Relaxed structures: Hg0.1875Mg0.8125Te/Cd0.75Mg0.25Te on CdTe(110)

Each layer is strained to the substrate's lattice, and an alloy is one quasirandom cell.

Bulk Hg0.1875Mg0.8125Te, strained in its (110) plane (3 Hg, 13 Mg and 16 Te atoms), relaxed in r2SCAN+rVV10:
32
Lattice="9.232 0 0 0 13.056 0 0 0 9.0656" pbc="T T T"
Te 2.308 4.864 1.13
Te 6.927 4.859 1.14
Hg -0.001 6.527 1.129
Hg 4.62 6.522 1.128
Te 2.344 11.408 1.133
Te 6.888 11.407 1.133
Hg -0.001 13.038 1.132
Mg 4.616 13.053 1.133
Te 4.615 1.642 3.399
Te 9.228 1.667 3.435
Mg 2.309 3.25 3.405
Mg 6.916 3.258 3.428
Te 0 8.196 3.436
Te 4.616 8.192 3.435
Mg 2.307 9.782 3.402
Mg 6.924 9.783 3.402
Te 2.308 4.907 5.664
Te 6.924 4.914 5.678
Mg 0.001 6.509 5.665
Mg 4.616 6.509 5.665
Te 2.31 11.438 5.665
Te 6.922 11.438 5.665
Mg 0 13.034 5.664
Mg 4.616 13.047 5.665
Te 4.617 1.641 7.931
Te 0.001 1.663 7.894
Mg 2.312 3.25 7.924
Mg 6.923 3.249 7.929
Te 0 8.198 7.891
Te 4.616 8.195 7.892
Mg 2.308 9.784 7.93
Mg 6.924 9.784 7.93

A superlattice of the two layers (24 Cd, 6 Hg, 34 Mg and 64 Te atoms), relaxed in r2SCAN:
128
Lattice="9.232 0 0 0 13.056 0 0 0 36.4779" pbc="T T T"
Mg 4.61 0.005 1.149
Hg 0.001 6.54 1.149
Te 2.351 11.405 1.143
Te 2.309 4.874 1.179
Te 6.924 4.88 1.175
Hg 4.617 6.537 1.153
Te 6.883 11.424 1.174
Hg 0.004 13.037 1.157
Te 4.617 1.643 3.411
Mg 2.316 3.242 3.44
Mg 6.916 3.246 3.44
Mg 2.309 9.794 3.421
Mg 6.926 9.789 3.43
Te 0 1.671 3.461
Te 0.002 8.21 3.46
Te 4.616 8.209 3.462
Te 2.311 4.915 5.677
Te 6.923 4.916 5.678
Mg 0.002 6.505 5.673
Mg 4.615 6.507 5.675
Te 2.312 11.449 5.676
Te 6.921 11.45 5.68
Mg 0.001 13.03 5.677
Mg 4.616 13.049 5.672
Te 4.617 1.645 7.929
Te 0.001 1.672 7.894
Mg 2.317 3.249 7.919
Mg 6.917 3.248 7.92
Te 0.001 8.205 7.892
Te 4.616 8.203 7.893
Mg 2.308 9.792 7.93
Mg 6.925 9.791 7.931
Mg 4.616 0.012 10.198
Te 2.308 4.855 10.201
Te 6.925 4.854 10.203
Hg 0 6.529 10.198
Hg 4.619 6.526 10.199
Te 2.35 11.415 10.201
Te 6.882 11.414 10.201
Hg 0 13.046 10.202
Te 4.616 1.645 12.466
Te 9.231 1.672 12.509
Mg 2.315 3.249 12.482
Mg 6.915 3.251 12.488
Te 0 8.206 12.506
Te 4.616 8.203 12.507
Mg 2.308 9.791 12.471
Mg 6.924 9.791 12.471
Te 2.309 4.917 14.724
Te 6.923 4.918 14.728
Mg 0.001 6.508 14.725
Mg 4.615 6.509 14.727
Te 2.31 11.447 14.727
Te 6.922 11.448 14.724
Mg 0 13.033 14.728
Mg 4.616 13.044 14.719
Te 0.001 1.664 16.954
Te 4.616 1.666 16.954
Mg 2.307 3.248 16.967
Mg 6.926 3.247 16.971
Te 0 8.196 16.954
Te 4.616 8.198 16.952
Mg 2.308 9.781 16.974
Mg 6.924 9.78 16.968
Te 2.309 4.877 19.228
Te 6.923 4.877 19.231
Cd 4.615 6.529 19.249
Te 2.309 11.399 19.245
Te 6.923 11.402 19.235
Cd 4.615 0.002 19.258
Cd 0.001 6.529 19.255
Cd 0.001 13.049 19.253
Te 0.002 1.635 21.559
Te 4.615 1.612 21.592
Cd 2.316 3.271 21.562
Cd 6.917 3.269 21.565
Te 0.001 8.135 21.591
Te 4.615 8.13 21.586
Cd 2.31 9.784 21.574
Cd 6.923 9.777 21.557
Te 2.308 4.947 23.849
Te 6.895 11.444 23.848
Te 6.923 4.949 23.853
Mg -0.001 6.517 23.863
Mg 4.615 6.517 23.861
Te 2.34 11.421 23.892
Cd 0.008 13.034 23.855
Mg 4.61 13.043 23.855
Te 0 1.637 26.148
Te 4.615 1.611 26.12
Cd 2.316 3.265 26.133
Cd 6.915 3.265 26.135
Te 0.028 8.163 26.117
Te 4.583 8.16 26.117
Mg 2.306 9.778 26.148
Cd 6.92 9.769 26.137
Te 2.309 4.894 28.447
Te 6.922 4.899 28.447
Cd 0.001 6.539 28.443
Cd 4.614 6.539 28.441
Te 2.309 11.388 28.426
Te 6.922 11.409 28.447
Cd 0.006 13.04 28.447
Cd 4.609 13.049 28.449
Te 0.002 1.631 30.749
Te 4.615 1.609 30.777
Cd 2.315 3.265 30.762
Cd 6.918 3.264 30.76
Te 0.001 8.136 30.784
Te 4.615 8.132 30.781
Cd 2.309 9.784 30.762
Cd 6.922 9.775 30.757
Te 2.308 4.943 33.048
Te 6.922 4.945 33.048
Te 6.894 11.445 33.044
Cd 0.01 13.029 33.042
Mg 4.61 13.047 33.046
Mg 4.615 6.513 33.052
Mg 9.23 6.513 33.055
Te 2.342 11.419 33.079
Te 0.001 1.639 35.33
Te 4.616 1.59 35.33
Cd 2.323 3.263 35.33
Cd 6.909 3.262 35.329
Te 0.025 8.176 35.298
Te 4.581 8.166 35.299
Mg 2.305 9.79 35.346
Cd 6.918 9.78 35.341
